Relaxed structures: Cmcm HfSi2(010) on Pm-3n V3Si(100)

8 cells of HfSi2(010) on 5 of V3Si(100), with [10-1] along [012]; the film is strained by +1.6% and +1.2% in the plane and −0.9% along its normal. The learned potential PET-MAD placed the film on the substrate, for up to three pairs of terminations. DFT then relaxed up to 6 Å on each side of the interface, with the rest of the substrate held and the rest of the film rigid, and the same atoms of each slab alone.

The interface (32 Hf, 89 Si and 75 V atoms), relaxed in r2SCAN+rVV10:
196
Lattice="4.6735 9.3469 0 -9.3469 4.6735 0 0 0 38.4" pbc="T T F"
Si -2.34 2.335 7.447
Si -7.014 7.008 7.447
Si -2.34 7.008 7.447
Si 2.333 7.008 7.447
Si -2.34 11.682 7.447
V -8.304 4.669 7.465
V -5.721 4.669 7.467
V -3.63 4.669 7.465
V -1.048 4.669 7.467
V 1.043 4.669 7.465
V -5.721 9.343 7.467
V -3.63 9.342 7.465
V -1.048 9.343 7.467
V 1.043 9.342 7.465
V 3.626 9.343 7.467
V -0.002 2.336 8.428
V -4.675 7.01 8.428
V -0.002 7.01 8.428
V -4.675 11.683 8.428
V -0.002 11.683 8.428
V -7.012 3.516 9.713
V -2.339 3.516 9.713
Si -4.676 4.672 9.745
Si -0.002 4.672 9.745
V -7.015 5.828 9.716
V -2.341 5.828 9.716
V 2.332 5.828 9.716
V -7.012 8.189 9.713
V -2.339 8.189 9.713
V 2.335 8.189 9.713
Si -4.676 9.345 9.745
Si -0.002 9.345 9.745
Si 4.671 9.345 9.745
V -2.341 10.501 9.716
V 2.332 10.501 9.716
V -4.673 2.336 10.841
V 0.001 2.336 10.841
V -4.673 7.009 10.841
V 0.001 7.009 10.841
V -4.673 11.683 10.841
Si -2.337 2.337 12.019
V -8.179 4.673 12.019
V -5.842 4.673 12.019
V -3.505 4.673 12.019
V -1.168 4.673 12.019
V 1.168 4.673 12.019
Si -7.01 7.01 12.019
Si -2.337 7.01 12.019
Si 2.337 7.01 12.019
V -5.842 9.347 12.019
V -3.505 9.347 12.019
V -1.168 9.347 12.019
V 1.168 9.347 12.019
V 3.505 9.347 12.019
Si -2.337 11.684 12.019
V -4.674 2.344 13.199
V -0.002 2.352 13.207
V -4.673 7.006 13.205
V 0.003 7.003 13.2
V -4.672 11.687 13.172
V -7.008 3.535 14.306
V 2.324 5.824 14.341
V -2.323 8.155 14.345
V 2.341 8.181 14.333
Si -4.669 9.333 14.344
Si 0.01 9.349 14.35
V -2.333 10.508 14.302
Si -0.003 0.023 14.363
V -2.344 1.191 14.363
V -2.333 3.517 14.368
Si -4.679 4.685 14.377
Si -0.007 4.671 14.417
V -2.338 5.841 14.364
V -7.012 5.877 14.357
V -7.018 8.162 14.352
V -4.676 11.684 15.527
V -4.675 2.351 15.617
V -0.016 2.35 15.648
V 0.006 7 15.622
V -4.673 7.013 15.662
Si -2.35 11.71 16.43
Si 2.348 6.997 16.497
Si -2.356 2.37 16.56
Si -7.034 7.033 16.575
Si -2.319 6.995 16.553
V -3.442 9.345 16.639
V -1.142 9.304 16.642
V -8.177 4.715 16.698
V -5.881 4.707 16.699
V -3.5 4.715 16.726
V -5.861 9.325 16.653
V 1.184 9.362 16.7
V 3.483 9.352 16.68
V -1.181 4.641 16.833
V 1.176 4.686 16.765
V -4.685 11.733 17.88
V 0.082 6.981 18.098
V -0.033 11.658 18.081
V -0.112 2.356 18.195
V -4.607 7.018 18.155
Si -2.169 10.497 18.539
Si -2.337 1.168 18.683
Si -7.034 3.516 18.662
Si 2.331 8.178 18.656
Si 2.468 5.87 18.751
Si -2.268 8.206 18.782
Si -4.621 9.385 18.763
Si -2.513 3.534 18.882
Si -4.819 4.671 18.947
Si -7.186 5.854 18.91
Si -2.305 5.89 18.907
Si -6.869 8.194 18.932
Si -0.04 9.257 19.017
Si 4.641 9.331 19.036
Si 0.085 4.696 19.095
Si -3.804 11.317 20.024
Hf -0.43 6.615 21.071
Hf 3.24 7.752 21.148
Hf -2.694 1.976 21.184
Hf 0.821 3.09 21.195
Hf -3.799 5.444 21.229
Hf -1.601 10.097 21.186
Hf -7.451 4.278 21.277
Hf -5.109 8.941 21.281
Si -5.056 3.108 21.794
Si 1.924 5.468 21.835
Si -6.196 6.582 21.774
Si 0.821 8.932 21.801
Si -0.4 0.797 21.871
Si -1.504 4.264 21.888
Si -2.733 7.792 21.852
Si -3.9 11.26 22.235
Si -5.638 4.859 23.419
Si -2.107 6.033 23.447
Si 1.375 7.198 23.421
Si -6.827 8.343 23.418
Si 0.206 10.691 23.392
Si -0.967 2.521 23.484
Si -4.5 13.093 23.538
Si -3.286 9.467 23.575
Hf -3.301 3.686 24.205
Hf 0.204 4.855 24.205
Hf -7.975 6.023 24.205
Hf -4.47 7.191 24.205
Hf -0.965 8.36 24.205
Hf 2.54 9.528 24.205
Hf -5.638 10.696 24.205
Hf -2.133 11.865 24.205
Si -0.38 0.764 26.296
Si -2.72 1.932 26.29
Si -5.054 3.101 26.296
Si 0.785 3.1 26.29
Si -7.394 4.269 26.29
Si -1.548 4.269 26.296
Si -3.889 5.437 26.29
Si 1.957 5.437 26.296
Si -6.222 6.606 26.296
Si -0.384 6.605 26.29
Si -2.717 7.774 26.296
Si 3.121 7.774 26.29
Si -5.057 8.942 26.29
Si 0.788 8.943 26.296
Si -1.552 10.11 26.29
Si -3.885 11.279 26.296
Hf -0.966 2.516 28.355
Hf -5.639 4.853 28.355
Hf -2.134 6.021 28.355
Hf 1.371 7.19 28.355
Hf -6.808 8.358 28.355
Hf -3.302 9.526 28.355
Hf 0.203 10.695 28.355
Hf -4.471 13.031 28.355
Si -3.303 3.684 29.16
Si 0.203 4.852 29.16
Si -7.976 6.02 29.16
Si -4.471 7.189 29.16
Si -0.966 8.357 29.16
Si 2.539 9.526 29.16
Si -5.639 10.694 29.16
Si -2.134 11.862 29.16
Si -2.722 1.933 30.953
Si 0.783 3.101 30.953
Si -7.396 4.27 30.953
Si -3.891 5.438 30.953
Si -0.386 6.606 30.953
Si 3.12 7.775 30.953
Si -5.059 8.943 30.953
Si -1.554 10.111 30.953
Hf -0.385 0.763 31.136
Hf -5.058 3.1 31.136
Hf -1.553 4.268 31.136
Hf 1.952 5.437 31.136
Hf -6.226 6.605 31.136
Hf -2.721 7.773 31.136
Hf 0.784 8.942 31.136
Hf -3.89 11.279 31.136

The strained slab of Cmcm HfSi2(010) alone (32 Hf and 64 Si atoms), relaxed in r2SCAN+rVV10:
96
Lattice="4.6735 9.3469 0 -9.3469 4.6735 0 0 0 25.6" pbc="T T F"
Si -1.138 2.495 6.75
Si -5.812 4.832 6.75
Si -1.993 6.105 6.749
Si 1.198 7.169 6.75
Si -6.665 8.44 6.749
Si -3.475 9.506 6.75
Si 0.345 10.777 6.749
Si -4.329 13.115 6.749
Si -3.269 3.57 6.769
Si 0.139 5.031 6.769
Si -7.943 5.906 6.769
Si -4.534 7.367 6.769
Si -0.933 8.243 6.769
Si 2.475 9.704 6.769
Si -5.606 10.579 6.769
Si -2.197 12.041 6.769
Hf 0.772 3.131 8.737
Hf -3.902 5.468 8.738
Hf 3.108 7.805 8.737
Hf -1.565 10.141 8.738
Hf -2.733 1.963 9.019
Hf -7.407 4.3 9.019
Hf -0.397 6.637 9.019
Hf -5.07 8.973 9.019
Si -0.397 0.795 9.508
Si -5.07 3.131 9.509
Si -1.565 4.3 9.508
Si 1.94 5.468 9.508
Si -6.239 6.636 9.508
Si -2.734 7.805 9.509
Si 0.772 8.973 9.508
Si -3.902 11.31 9.509
Si -0.969 2.551 11.135
Si -5.643 4.888 11.135
Si -2.16 6.049 11.135
Si 1.367 7.224 11.135
Si -6.833 8.385 11.135
Si -3.306 9.561 11.135
Si 0.177 10.722 11.135
Si -4.497 13.059 11.135
Hf -3.317 3.716 11.872
Hf 0.188 4.884 11.872
Hf -7.991 6.052 11.872
Hf -4.486 7.221 11.872
Hf -0.98 8.389 11.872
Hf 2.525 9.557 11.872
Hf -5.654 10.726 11.872
Hf -2.149 11.894 11.872
Si -0.396 0.793 13.964
Si -2.736 1.961 13.957
Si -5.069 3.13 13.964
Si 0.769 3.13 13.957
Si -7.41 4.298 13.957
Si -1.564 4.298 13.964
Si -3.905 5.466 13.957
Si 1.941 5.467 13.964
Si -6.238 6.635 13.964
Si -0.399 6.635 13.957
Si -2.733 7.804 13.964
Si 3.106 7.803 13.957
Si -5.073 8.971 13.957
Si 0.772 8.972 13.964
Si -1.568 10.14 13.957
Si -3.901 11.309 13.964
Hf -0.982 2.546 16.023
Hf -5.655 4.882 16.023
Hf -2.15 6.051 16.023
Hf 1.355 7.219 16.023
Hf -6.823 8.387 16.023
Hf -3.318 9.556 16.023
Hf 0.187 10.724 16.023
Hf -4.487 13.061 16.023
Si -3.318 3.713 16.827
Si 0.187 4.881 16.827
Si -7.992 6.05 16.827
Si -4.487 7.218 16.827
Si -0.982 8.387 16.827
Si 2.523 9.555 16.827
Si -5.655 10.723 16.827
Si -2.15 11.892 16.827
Si -2.738 1.962 18.621
Si 0.767 3.131 18.621
Si -7.411 4.299 18.621
Si -3.906 5.467 18.621
Si -0.401 6.636 18.621
Si 3.104 7.804 18.621
Si -5.075 8.973 18.621
Si -1.57 10.141 18.621
Hf -0.4 0.793 18.803
Hf -5.074 3.129 18.803
Hf -1.569 4.298 18.803
Hf 1.936 5.466 18.803
Hf -6.242 6.634 18.803
Hf -2.737 7.803 18.803
Hf 0.768 8.971 18.803
Hf -3.905 11.308 18.803

The interface (32 Hf, 89 Si and 75 V atoms), relaxed in r2SCAN+rVV10:
196
Lattice="4.6735 9.3469 0 -9.3469 4.6735 0 0 0 38.4" pbc="T T F"
V -0.003 2.335 6.78
V -4.676 7.009 6.78
V -0.003 7.009 6.78
V -4.676 11.682 6.78
V -0.003 11.682 6.78
Si -0.001 0.001 7.871
V -2.337 1.22 7.923
V -2.337 3.453 7.912
Si -4.674 4.674 7.871
Si -0.001 4.674 7.871
V -7.011 5.893 7.923
V -2.337 5.893 7.923
V 2.336 5.893 7.923
V -7.01 8.126 7.912
V -2.337 8.127 7.912
V 2.337 8.127 7.912
Si -4.674 9.348 7.871
Si -0.001 9.348 7.871
V -2.337 10.567 7.923
V -2.337 12.8 7.912
V -4.672 2.338 8.917
V 0.002 2.338 8.917
V -4.672 7.012 8.917
V 0.002 7.012 8.917
V -4.672 11.685 8.917
Si -2.336 2.339 10.218
V -8.167 4.675 10.19
V -5.849 4.676 10.19
V -3.494 4.675 10.19
V -1.175 4.676 10.19
V 1.18 4.676 10.19
Si -7.009 7.013 10.218
Si -2.336 7.013 10.218
Si 2.338 7.013 10.218
V -5.849 9.349 10.19
V -3.494 9.349 10.19
V -1.176 9.349 10.19
V 1.18 9.349 10.19
V 3.498 9.349 10.19
Si -2.336 11.686 10.218
V -4.671 2.337 11.355
V 0.002 2.337 11.355
V -4.671 7.01 11.355
V 0.002 7.01 11.355
V -4.671 11.684 11.355
Si 0 0.003 12.511
V -2.338 1.175 12.524
V -6.999 3.513 12.517
V -2.331 3.501 12.523
Si -4.669 4.673 12.511
Si -0.002 4.668 12.513
V -7.017 5.836 12.517
V -2.336 5.826 12.511
V 2.328 5.844 12.51
V -7.004 8.183 12.502
V -2.324 8.179 12.509
V 2.34 8.197 12.51
Si -4.671 9.348 12.495
Si 0.006 9.355 12.514
V -2.338 10.513 12.503
V -0.006 2.325 13.705
V -4.662 2.351 13.706
V -4.674 7.008 13.691
V 0.003 7.012 13.68
V -4.668 11.689 13.691
V -8.172 4.678 14.836
V -5.843 4.671 14.837
V -3.488 4.686 14.831
V 1.168 4.684 14.817
Si -7.011 7.006 14.802
Si -2.333 7.016 14.818
Si 2.338 7.008 14.818
V -3.484 9.346 14.795
V -1.163 9.34 14.818
V 3.492 9.338 14.831
V -5.858 9.351 14.795
Si -2.331 11.691 14.802
Si -2.334 2.338 14.876
V -1.156 4.67 14.865
V 1.161 9.354 14.866
V 0.002 7.012 16.117
V -4.661 7.06 16.111
V -4.681 11.637 16.112
V -0.001 2.294 16.154
V -4.668 2.383 16.155
Si -4.671 9.348 16.948
Si -4.663 4.85 17.022
V -6.947 8.287 16.991
V -2.396 10.41 16.992
Si -4.679 13.848 17.021
V -6.862 3.484 17.091
Si 0.083 4.704 17.078
V -7.153 5.867 17.091
V -2.195 5.88 17.084
V 2.2 8.143 17.085
Si -0.078 9.319 17.079
V -2.247 1.151 17.192
V -2.421 3.527 17.192
V 2.377 5.867 17.181
V -2.372 8.157 17.18
Si -0.063 1.418 18.662
Si -4.604 3.261 18.663
Si -5.733 6.983 18.695
Si -3.607 11.717 18.696
Si -1.219 4.62 19.086
Si 1.225 9.406 19.086
Hf 0.001 7.013 19.502
Hf 1.19 3.537 19.636
Si 2.371 5.928 19.588
Si -2.368 8.101 19.588
Hf -4.672 9.351 19.648
Hf -1.183 10.489 19.636
Hf -7.006 4.676 19.692
Hf -3.575 5.744 19.657
Hf 3.582 8.283 19.657
Hf -2.333 2.339 19.853
Si -7.584 6.429 21.744
Si -1.75 6.425 21.743
Si 1.756 7.602 21.743
Si -1.756 12.271 21.744
Si -0.537 2.931 21.803
Si -2.931 4.098 21.804
Si -5.244 5.242 21.768
Si 0.578 5.277 21.764
Si -4.106 7.598 21.777
Si -0.572 8.749 21.764
Si -6.416 8.764 21.767
Si -2.924 9.935 21.767
Si 2.938 9.929 21.805
Si -5.234 11.103 21.777
Si 0.544 11.095 21.803
Si -4.095 13.458 21.768
Hf 0.003 1.171 23.883
Hf -4.67 3.508 23.883
Hf -1.165 4.676 23.883
Hf 2.34 5.845 23.883
Hf -5.839 7.013 23.883
Hf -2.334 8.181 23.883
Hf 1.172 9.35 23.883
Hf -3.502 11.687 23.883
Si -2.333 2.339 24.624
Si 1.172 3.508 24.624
Si -7.006 4.676 24.624
Si -3.501 5.844 24.624
Si 0.004 7.013 24.624
Si 3.509 8.181 24.624
Si -4.67 9.349 24.624
Si -1.165 10.518 24.624
Si -2.915 4.093 26.169
Si 0.59 5.262 26.169
Si -7.588 6.43 26.169
Si -4.083 7.598 26.169
Si -0.578 8.767 26.169
Si 2.927 9.935 26.169
Si -5.251 11.103 26.169
Si -1.746 12.272 26.169
Hf -0.579 2.925 26.911
Hf -5.252 5.261 26.911
Hf -1.747 6.43 26.911
Hf 1.758 7.598 26.911
Hf -6.421 8.766 26.911
Hf -2.915 9.935 26.911
Hf 0.59 11.103 26.911
Hf -4.084 13.44 26.911
Si 0.005 1.174 29.014
Si -2.332 2.345 29.015
Si -4.669 3.511 29.014
Si 1.173 3.514 29.015
Si -7.005 4.682 29.015
Si -1.164 4.679 29.014
Si 2.341 5.848 29.014
Si -3.5 5.85 29.015
Si -5.837 7.016 29.014
Si 0.005 7.019 29.015
Si -2.332 8.184 29.014
Si 3.51 8.187 29.015
Si -4.668 9.355 29.015
Si 1.173 9.353 29.014
Si -1.163 10.524 29.015
Si -3.5 11.69 29.014
Hf -2.916 4.095 31.073
Hf 0.589 5.263 31.073
Hf -7.59 6.432 31.073
Hf -4.084 7.6 31.073
Hf -0.579 8.769 31.073
Hf 2.926 9.937 31.073
Hf -5.253 11.105 31.073
Hf -1.748 12.274 31.073
Si -0.579 2.927 31.746
Si -5.253 5.264 31.746
Si -1.747 6.432 31.746
Si 1.758 7.601 31.746
Si -6.421 8.769 31.746
Si -2.916 9.937 31.746
Si 0.589 11.106 31.746
Si -4.084 13.442 31.746

The strained slab of Cmcm HfSi2(010) alone (32 Hf and 64 Si atoms), relaxed in r2SCAN+rVV10:
96
Lattice="4.6735 9.3469 0 -9.3469 4.6735 0 0 0 25.92" pbc="T T F"
Si 0.004 1.173 6.649
Si -4.669 3.51 6.648
Si 2.341 5.847 6.647
Si -5.838 7.015 6.648
Si -2.333 8.184 6.65
Si 1.173 9.352 6.647
Si -1.164 4.678 6.65
Si -3.501 11.689 6.65
Hf -2.332 2.342 7.263
Hf 1.173 3.51 7.263
Hf -7.005 4.678 7.263
Hf -3.5 5.847 7.263
Hf 0.005 7.015 7.263
Hf 3.51 8.184 7.263
Hf -4.669 9.352 7.263
Hf -1.164 10.52 7.263
Si -0.579 2.925 9.345
Si -2.916 4.095 9.345
Si -5.252 5.262 9.345
Si 0.589 5.263 9.345
Si -7.589 6.431 9.345
Si -1.747 6.43 9.345
Si -4.084 7.6 9.345
Si 1.758 7.599 9.345
Si -6.421 8.767 9.345
Si -0.579 8.768 9.345
Si -2.916 9.935 9.345
Si 2.926 9.936 9.345
Si -5.252 11.105 9.345
Si 0.589 11.104 9.345
Si -1.747 12.273 9.345
Si -4.084 13.44 9.345
Hf 0.006 1.172 11.448
Hf -4.668 3.509 11.448
Hf -1.163 4.677 11.448
Hf 2.342 5.845 11.448
Hf -5.836 7.014 11.448
Hf -2.331 8.182 11.448
Hf 1.174 9.35 11.448
Hf -3.499 11.687 11.448
Si -2.33 2.34 12.189
Si 1.175 3.508 12.189
Si -7.004 4.676 12.189
Si -3.499 5.845 12.189
Si 0.006 7.013 12.189
Si 3.511 8.182 12.189
Si -4.667 9.35 12.189
Si -1.162 10.518 12.189
Si -2.912 4.094 13.734
Si 0.593 5.262 13.734
Si -7.586 6.43 13.734
Si -4.081 7.599 13.734
Si -0.576 8.767 13.734
Si 2.93 9.936 13.734
Si -5.249 11.104 13.734
Si -1.744 12.272 13.734
Hf -0.576 2.925 14.475
Hf -5.25 5.262 14.475
Hf -1.745 6.43 14.475
Hf 1.76 7.599 14.475
Hf -6.418 8.767 14.475
Hf -2.913 9.935 14.475
Hf 0.592 11.104 14.475
Hf -4.081 13.44 14.475
Si 0.007 1.175 16.579
Si -2.329 2.346 16.579
Si -4.666 3.511 16.579
Si 1.176 3.514 16.579
Si -7.003 4.682 16.579
Si -1.161 4.68 16.579
Si 2.344 5.848 16.579
Si -3.498 5.851 16.579
Si -5.835 7.016 16.579
Si 0.007 7.019 16.579
Si -2.329 8.185 16.579
Si 3.513 8.188 16.579
Si -4.666 9.356 16.579
Si 1.176 9.353 16.579
Si -1.161 10.524 16.579
Si -3.498 11.69 16.579
Hf -2.914 4.096 18.637
Hf 0.591 5.264 18.637
Hf -7.587 6.432 18.637
Hf -4.082 7.601 18.637
Hf -0.577 8.769 18.637
Hf 2.928 9.937 18.637
Hf -5.25 11.106 18.637
Hf -1.745 12.274 18.637
Si -0.577 2.928 19.31
Si -5.25 5.264 19.31
Si -1.745 6.433 19.31
Si 1.76 7.601 19.31
Si -6.418 8.77 19.31
Si -2.913 9.938 19.31
Si 0.592 11.106 19.31
Si -4.082 13.443 19.31

The interface (32 Hf, 89 Si and 75 V atoms), relaxed in r2SCAN+rVV10:
196
Lattice="4.6735 9.3469 0 -9.3469 4.6735 0 0 0 38.4" pbc="T T F"
V -0.003 2.335 6.846
V -4.676 7.009 6.846
V -0.003 7.009 6.846
V -4.676 11.682 6.846
V -0.003 11.682 6.846
Si -0.001 0.001 7.937
Si -4.674 4.674 7.937
Si -0.001 4.674 7.937
Si -4.674 9.348 7.937
Si -0.001 9.348 7.937
V -2.337 1.22 7.989
V -2.337 3.453 7.978
V -7.011 5.893 7.989
V -2.337 5.893 7.989
V 2.336 5.893 7.989
V -7.01 8.126 7.978
V -2.337 8.127 7.978
V 2.337 8.127 7.978
V -2.337 10.567 7.989
V -2.337 12.8 7.978
V -4.672 2.338 8.983
V 0.002 2.338 8.983
V -4.672 7.012 8.983
V 0.002 7.012 8.983
V -4.672 11.685 8.983
Si -2.336 2.339 10.283
V -8.167 4.675 10.255
V -5.849 4.676 10.255
V -3.494 4.675 10.255
V -1.175 4.676 10.255
V 1.18 4.676 10.255
Si -7.009 7.013 10.283
Si -2.336 7.013 10.283
Si 2.338 7.013 10.283
V -5.849 9.349 10.255
V -3.494 9.349 10.255
V -1.176 9.349 10.255
V 1.18 9.349 10.255
V 3.498 9.349 10.255
Si -2.336 11.686 10.283
V -4.671 2.337 11.42
V 0.002 2.337 11.42
V -4.671 7.01 11.42
V 0.002 7.01 11.42
V -4.671 11.684 11.42
V -2.338 1.171 12.581
V -6.989 3.501 12.58
V -2.316 3.521 12.565
Si -9.337 4.675 12.551
Si -4.657 4.679 12.581
Si 0.008 4.675 12.578
V -7.003 5.836 12.57
V -2.332 5.844 12.593
V 2.34 5.836 12.584
V -7.002 8.187 12.583
V -2.325 8.179 12.595
V 2.347 8.184 12.568
Si -4.667 9.348 12.586
Si 0.001 9.341 12.583
V -2.336 10.501 12.57
V -4.658 2.336 13.744
V 0.014 2.343 13.773
V -4.649 7.012 13.768
V -0.012 7.008 13.771
V -4.657 11.679 13.779
V -8.138 4.666 14.83
V 3.505 9.348 14.831
Si -2.31 2.324 14.887
V -5.817 4.664 14.892
V -3.494 4.68 14.932
V -1.157 4.671 14.897
V 1.155 4.665 14.908
Si -6.988 7.015 14.857
Si -2.329 7.013 14.936
Si 2.335 7.002 14.851
V -1.144 9.339 14.936
V -5.809 9.352 14.93
V -3.497 9.352 14.911
V 1.172 9.355 14.894
Si -2.323 11.691 14.889
V -4.638 2.334 16.161
V -4.654 6.962 16.239
V 0.003 2.379 16.326
V -0.021 7.071 16.272
V -4.612 11.631 16.292
Si -9.323 4.664 16.925
V -7.026 5.708 17.028
V 2.402 8.304 17.017
V -2.361 3.478 17.123
V 2.336 5.859 17.115
V -6.998 8.179 17.113
V -2.238 10.53 17.13
Si -4.707 4.598 17.181
Si 0.009 4.747 17.16
Si -4.682 9.283 17.212
Si 0.101 9.424 17.193
V -2.371 5.828 17.254
V -2.314 8.198 17.27
V -2.289 1.26 17.403
V -2.306 12.746 17.416
Si -5.785 11.756 18.823
Si -8.027 6.946 18.934
Hf -4.592 2.33 19.163
Si -1.227 9.382 19.348
Si -3.283 4.623 19.38
Hf -0.933 3.455 19.513
Hf -9.251 4.678 19.503
Hf -5.627 5.871 19.474
Hf 1.158 8.171 19.492
Hf -3.557 10.585 19.543
Hf -6.857 9.345 19.661
Hf -2.186 6.984 19.767
Si -2.26 1.153 20.121
Si -6.897 3.526 20.121
Si 0.153 5.821 20.339
Si -4.537 8.178 20.334
Si -2.877 3.033 21.481
Si -7.506 5.393 21.508
Si 3.056 8.625 21.509
Si -1.572 10.978 21.471
Si 0.741 3.918 21.643
Si -3.953 6.269 21.683
Si -0.465 7.716 21.708
Si -5.158 10.053 21.69
Hf -0.56 1.711 22.456
Hf -5.217 4.039 22.451
Hf -1.584 5.233 22.481
Hf 1.832 6.401 22.492
Hf -6.253 7.594 22.485
Hf -2.835 8.762 22.484
Hf 0.772 9.969 22.455
Hf -3.885 12.297 22.455
Si -2.213 1.157 24.558
Si -4.553 2.325 24.551
Si -6.887 3.494 24.558
Si -1.048 3.494 24.551
Si -9.227 4.662 24.551
Si -3.381 4.663 24.558
Si -5.722 5.83 24.551
Si 0.124 5.831 24.558
Si -8.055 6.999 24.558
Si -2.217 6.999 24.551
Si -4.55 8.168 24.558
Si 1.288 8.167 24.551
Si -6.89 9.336 24.551
Si -1.045 9.336 24.558
Si -3.385 10.504 24.551
Si -5.718 11.673 24.558
Hf -2.8 2.911 26.644
Hf 0.705 4.079 26.644
Hf -7.473 5.247 26.644
Hf -3.968 6.416 26.644
Hf -0.463 7.584 26.644
Hf 3.042 8.752 26.644
Hf -5.136 9.921 26.644
Hf -1.631 11.089 26.644
Si -0.462 1.742 27.385
Si -5.136 4.079 27.385
Si -1.631 5.247 27.385
Si 1.874 6.415 27.385
Si -6.304 7.584 27.385
Si -2.799 8.752 27.385
Si 0.706 9.92 27.385
Si -3.968 12.257 27.385
Si -4.552 2.328 28.957
Si -1.047 3.496 28.957
Si -9.226 4.665 28.957
Si -5.721 5.833 28.957
Si -2.216 7.001 28.957
Si 1.289 8.17 28.957
Si -6.889 9.338 28.957
Si -3.384 10.506 28.957
Hf -2.215 1.158 29.589
Hf -6.889 3.495 29.589
Hf -3.384 4.663 29.589
Hf 0.121 5.831 29.589
Hf -8.057 7 29.589
Hf -4.552 8.168 29.589
Hf -1.047 9.336 29.589
Hf -5.72 11.673 29.589
Si -0.463 1.74 31.718
Si -2.803 2.917 31.722
Si -5.137 4.077 31.718
Si 0.702 4.085 31.722
Si -1.632 5.245 31.718
Si -7.477 5.254 31.722
Si -3.971 6.422 31.722
Si 1.874 6.414 31.718
Si -6.305 7.582 31.718
Si -0.466 7.59 31.722
Si -2.8 8.75 31.718
Si 3.039 8.759 31.722
Si -5.14 9.927 31.722
Si 0.705 9.919 31.718
Si -1.635 11.096 31.722
Si -3.968 12.255 31.718

The strained slab of Cmcm HfSi2(010) alone (32 Hf and 64 Si atoms), relaxed in r2SCAN+rVV10:
96
Lattice="4.6735 9.3469 0 -9.3469 4.6735 0 0 0 26.88" pbc="T T F"
Si -3.293 4.654 7.137
Si -7.966 6.991 7.1
Si -0.956 9.327 7.101
Si -5.628 11.664 7.141
Hf -4.459 2.309 7.796
Hf -0.952 3.48 7.795
Hf -9.126 4.656 7.796
Hf -5.636 5.82 7.796
Hf -2.116 6.991 7.796
Hf 1.375 8.157 7.796
Hf -6.796 9.319 7.796
Hf -3.288 10.49 7.796
Si -6.794 3.479 8.449
Si 0.216 5.816 8.449
Si -2.121 1.143 8.45
Si -4.458 8.153 8.45
Si -2.751 3.031 9.791
Si 0.847 3.921 9.792
Si -7.424 5.367 9.799
Si -3.826 6.258 9.785
Si -0.414 7.705 9.798
Si 3.184 8.596 9.786
Si -5.087 10.041 9.791
Si -1.49 10.932 9.792
Hf -0.447 1.698 10.696
Hf -5.121 4.035 10.695
Hf -1.457 5.256 10.694
Hf 1.889 6.371 10.694
Hf -6.131 7.593 10.696
Hf -2.784 8.708 10.696
Hf 0.879 9.929 10.696
Hf -3.794 12.266 10.694
Si -2.119 1.14 12.788
Si -4.459 2.308 12.781
Si -6.792 3.476 12.788
Si -0.954 3.476 12.781
Si -9.133 4.644 12.781
Si -3.287 4.645 12.788
Si -5.628 5.813 12.781
Si 0.218 5.813 12.788
Si -7.961 6.981 12.788
Si -2.122 6.981 12.781
Si -4.456 8.15 12.788
Si 1.383 8.149 12.781
Si -6.796 9.318 12.781
Si -0.951 9.318 12.788
Si -3.291 10.486 12.781
Si -5.624 11.655 12.788
Hf -2.706 2.893 14.874
Hf 0.799 4.061 14.874
Hf -7.379 5.229 14.874
Hf -3.874 6.398 14.874
Hf -0.369 7.566 14.874
Hf 3.136 8.735 14.874
Hf -5.042 9.903 14.874
Hf -1.537 11.071 14.874
Si -0.368 1.724 15.615
Si -5.042 4.061 15.615
Si -1.537 5.229 15.615
Si 1.968 6.397 15.615
Si -6.21 7.566 15.615
Si -2.705 8.734 15.615
Si 0.8 9.902 15.615
Si -3.874 12.239 15.615
Si -4.458 2.31 17.187
Si -0.953 3.478 17.187
Si -9.132 4.647 17.187
Si -5.627 5.815 17.187
Si -2.122 6.984 17.187
Si 1.384 8.152 17.187
Si -6.795 9.32 17.187
Si -3.29 10.489 17.187
Hf -2.121 1.14 17.819
Hf -6.795 3.477 17.819
Hf -3.29 4.645 17.819
Hf 0.215 5.814 17.819
Hf -7.963 6.982 17.819
Hf -4.458 8.15 17.819
Hf -0.953 9.319 17.819
Hf -5.626 11.655 17.819
Si -0.369 1.722 19.949
Si -5.043 4.059 19.949
Si -1.538 5.227 19.949
Si 1.968 6.396 19.949
Si -6.211 7.564 19.949
Si -2.706 8.732 19.949
Si 0.799 9.901 19.949
Si -3.874 12.238 19.949
Si -2.709 2.899 19.952
Si 0.796 4.067 19.952
Si -7.383 5.236 19.952
Si -3.877 6.404 19.952
Si -0.372 7.573 19.952
Si 3.133 8.741 19.952
Si -5.046 9.909 19.952
Si -1.541 11.078 19.952
